Relaxed structures from a DFT study of OH adsorbed on bare W(110)

They can include metastable forms and reference structures, such as a clean host or a free molecule. Learned potentials proposed many of the starting structures, and made any amorphous part.

A slab (HOW64), relaxed in r2SCAN+rVV10 with the first 32 atoms held:
66
Lattice="10.9511 0 0 -3.6504 10.3248 0 0 0 24" pbc="T T F"
W 0.913 1.291 5
W 3.65 1.291 5
W 6.388 1.291 5
W 9.126 1.291 5
W 0 3.872 5
W 2.738 3.872 5
W 5.476 3.872 5
W 8.213 3.872 5
W -0.913 6.453 5
W 1.825 6.453 5
W 4.563 6.453 5
W 7.301 6.453 5
W -1.825 9.034 5
W 0.913 9.034 5
W 3.65 9.034 5
W 6.388 9.034 5
W 0 0 7.235
W 2.738 0 7.235
W 5.476 0 7.235
W 8.213 0 7.235
W -0.913 2.581 7.235
W 1.825 2.581 7.235
W 4.563 2.581 7.235
W 7.301 2.581 7.235
W -1.825 5.162 7.235
W 0.913 5.162 7.235
W 3.65 5.162 7.235
W 6.388 5.162 7.235
W -2.738 7.744 7.235
W 0 7.744 7.235
W 2.738 7.744 7.235
W 5.476 7.744 7.235
W 0.918 1.282 9.477
W 3.641 1.294 9.479
W 6.386 1.29 9.476
W 9.126 1.291 9.48
W 0.01 3.869 9.493
W 2.729 3.873 9.492
W 5.477 3.868 9.465
W 8.214 3.875 9.466
W -0.903 6.45 9.477
W 1.82 6.459 9.479
W 4.564 6.454 9.478
W 7.303 6.454 9.475
W -1.822 9.032 9.476
W 0.91 9.035 9.479
W 3.651 9.036 9.481
W 6.388 9.033 9.481
W 2.732 0.014 11.642
W 5.471 0.003 11.639
W 4.565 2.599 11.637
W 7.288 2.583 11.634
W 9.989 2.553 11.614
W 9.124 5.147 11.629
W 3.707 5.197 11.607
W 6.4 5.159 11.636
W -2.731 7.741 11.638
W 0.007 7.726 11.64
W 2.736 7.753 11.64
W 5.477 7.752 11.645
W 4.561 10.313 11.647
W 7.304 10.313 11.633
W 1.85 2.568 11.712
W 0.887 5.163 11.711
O 1.33 3.857 13.325
H 2.07 4.047 13.917

A slab (HOW64), relaxed in rev-vdW-DF2 with the first 32 atoms held:
66
Lattice="10.9873 0 0 -3.6624 10.3589 0 0 0 24.0792" pbc="T T F"
W 0.916 1.295 5.016
W 3.662 1.295 5.016
W 6.409 1.295 5.016
W 9.156 1.295 5.016
W 0 3.885 5.016
W 2.747 3.885 5.016
W 5.494 3.885 5.016
W 8.24 3.885 5.016
W -0.916 6.474 5.016
W 1.831 6.474 5.016
W 4.578 6.474 5.016
W 7.325 6.474 5.016
W -1.831 9.064 5.016
W 0.916 9.064 5.016
W 3.662 9.064 5.016
W 6.409 9.064 5.016
W 0 0 7.259
W 2.747 0 7.259
W 5.494 0 7.259
W 8.24 0 7.259
W -0.916 2.59 7.259
W 1.831 2.59 7.259
W 4.578 2.59 7.259
W 7.325 2.59 7.259
W -1.831 5.179 7.259
W 0.916 5.179 7.259
W 3.662 5.179 7.259
W 6.409 5.179 7.259
W -2.747 7.77 7.259
W 0 7.77 7.259
W 2.747 7.77 7.259
W 5.494 7.77 7.259
W 0.918 1.294 9.506
W 3.667 1.285 9.498
W 6.406 1.293 9.507
W 9.157 1.294 9.502
W 0.002 3.887 9.501
W 2.753 3.882 9.514
W 5.495 3.884 9.525
W 8.241 3.888 9.507
W -0.914 6.473 9.504
W 1.829 6.475 9.496
W 4.582 6.469 9.514
W 7.335 6.474 9.498
W -1.831 9.064 9.508
W 0.917 9.062 9.504
W 3.661 9.061 9.501
W 6.411 9.062 9.506
W 2.757 0.003 11.671
W 5.497 0.019 11.675
W 7.391 2.543 11.671
W -0.904 2.589 11.675
W 1.825 2.581 11.664
W 4.601 2.558 11.713
W 0.926 5.17 11.672
W 3.599 5.224 11.686
W 6.447 5.168 11.713
W 9.139 5.17 11.675
W 0.005 7.766 11.667
W 2.76 7.763 11.672
W 5.5 7.778 11.664
W 8.241 7.759 11.671
W 4.582 10.348 11.675
W -3.651 10.351 11.674
O 4.899 4.305 13.106
H 4.821 4.36 14.077

A slab (HOW64), relaxed in vdW-DF2 with the first 32 atoms held:
66
Lattice="11.2424 0 0 -3.7475 10.5994 0 0 0 24.6384" pbc="T T F"
W 0.937 1.325 5.133
W 3.747 1.325 5.133
W 6.558 1.325 5.133
W 9.369 1.325 5.133
W 0 3.975 5.133
W 2.811 3.975 5.133
W 5.622 3.975 5.133
W 8.431 3.975 5.133
W -0.937 6.625 5.133
W 1.873 6.625 5.133
W 4.684 6.625 5.133
W 7.495 6.625 5.133
W -1.874 9.274 5.133
W 0.937 9.274 5.133
W 3.747 9.274 5.133
W 6.558 9.274 5.133
W 0 0 7.427
W 2.811 0 7.427
W 5.622 0 7.427
W 8.431 0 7.427
W -0.937 2.65 7.427
W 1.873 2.65 7.427
W 4.684 2.65 7.427
W 7.495 2.65 7.427
W -1.874 5.299 7.427
W 0.937 5.299 7.427
W 3.747 5.299 7.427
W 6.558 5.299 7.427
W -2.811 7.95 7.427
W 0 7.95 7.427
W 2.811 7.95 7.427
W 5.622 7.95 7.427
W 0.939 1.324 9.729
W 3.753 1.315 9.724
W 6.555 1.324 9.729
W 9.369 1.324 9.724
W 0.002 3.978 9.724
W 2.817 3.973 9.741
W 8.431 3.978 9.729
W -0.935 6.624 9.727
W 1.871 6.626 9.716
W 4.688 6.619 9.741
W 7.506 6.623 9.724
W -1.874 9.275 9.73
W 0.938 9.272 9.727
W 3.745 9.272 9.724
W 6.559 9.272 9.729
W 5.621 3.975 9.754
W 2.816 -0.001 11.946
W 5.62 0.021 11.949
W 1.864 2.635 11.937
W 7.566 2.599 11.946
W -0.926 2.652 11.949
W 0.947 5.289 11.946
W 9.348 5.294 11.949
W -2.808 7.945 11.946
W 0.008 7.944 11.941
W 2.825 7.943 11.946
W 5.632 7.964 11.937
W 4.686 10.589 11.949
W 4.709 2.598 11.99
W 6.615 5.294 11.99
W 3.664 5.359 11.962
W -3.736 10.591 11.95
O 4.992 4.419 13.413
H 4.913 4.475 14.38

A slab (HOW64), relaxed in RPBE with the first 32 atoms held:
66
Lattice="11.0749 0 0 -3.6916 10.4415 0 0 0 24.2712" pbc="T T F"
W 0.923 1.306 5.057
W 3.691 1.306 5.057
W 6.46 1.306 5.057
W 9.229 1.306 5.057
W 0 3.916 5.057
W 2.769 3.916 5.057
W 5.538 3.916 5.057
W 8.306 3.916 5.057
W -0.923 6.526 5.057
W 1.846 6.526 5.057
W 4.615 6.526 5.057
W 7.383 6.526 5.057
W -1.846 9.136 5.057
W 0.923 9.136 5.057
W 3.691 9.136 5.057
W 6.46 9.136 5.057
W 0 0 7.317
W 2.769 0 7.317
W 5.538 0 7.317
W 8.306 0 7.317
W -0.923 2.61 7.317
W 1.846 2.61 7.317
W 4.615 2.61 7.317
W 7.384 2.61 7.317
W -1.846 5.22 7.317
W 0.923 5.22 7.317
W 3.691 5.22 7.317
W 6.46 5.22 7.317
W -2.769 7.831 7.317
W 0 7.831 7.317
W 2.769 7.831 7.317
W 5.538 7.831 7.317
W 0.925 1.304 9.585
W 3.696 1.296 9.578
W 6.457 1.304 9.586
W 9.229 1.305 9.58
W 0.002 3.918 9.579
W 2.775 3.913 9.594
W 5.538 3.916 9.605
W 8.306 3.919 9.586
W -0.921 6.526 9.583
W 1.845 6.526 9.575
W 4.618 6.521 9.594
W 7.393 6.525 9.578
W -1.846 9.137 9.586
W 0.924 9.134 9.583
W 3.69 9.133 9.579
W 6.462 9.134 9.585
W 2.778 0.002 11.764
W 5.54 0.018 11.766
W -0.914 2.611 11.768
W 1.835 2.6 11.756
W 4.635 2.577 11.806
W 7.447 2.565 11.764
W 0.934 5.211 11.765
W 6.499 5.213 11.806
W 9.212 5.212 11.766
W 3.631 5.264 11.784
W 0.005 7.828 11.76
W 2.782 7.824 11.765
W 5.543 7.845 11.756
W 8.307 7.823 11.764
W -3.681 10.434 11.767
W 4.617 10.433 11.768
O 4.927 4.347 13.234
H 4.826 4.418 14.199
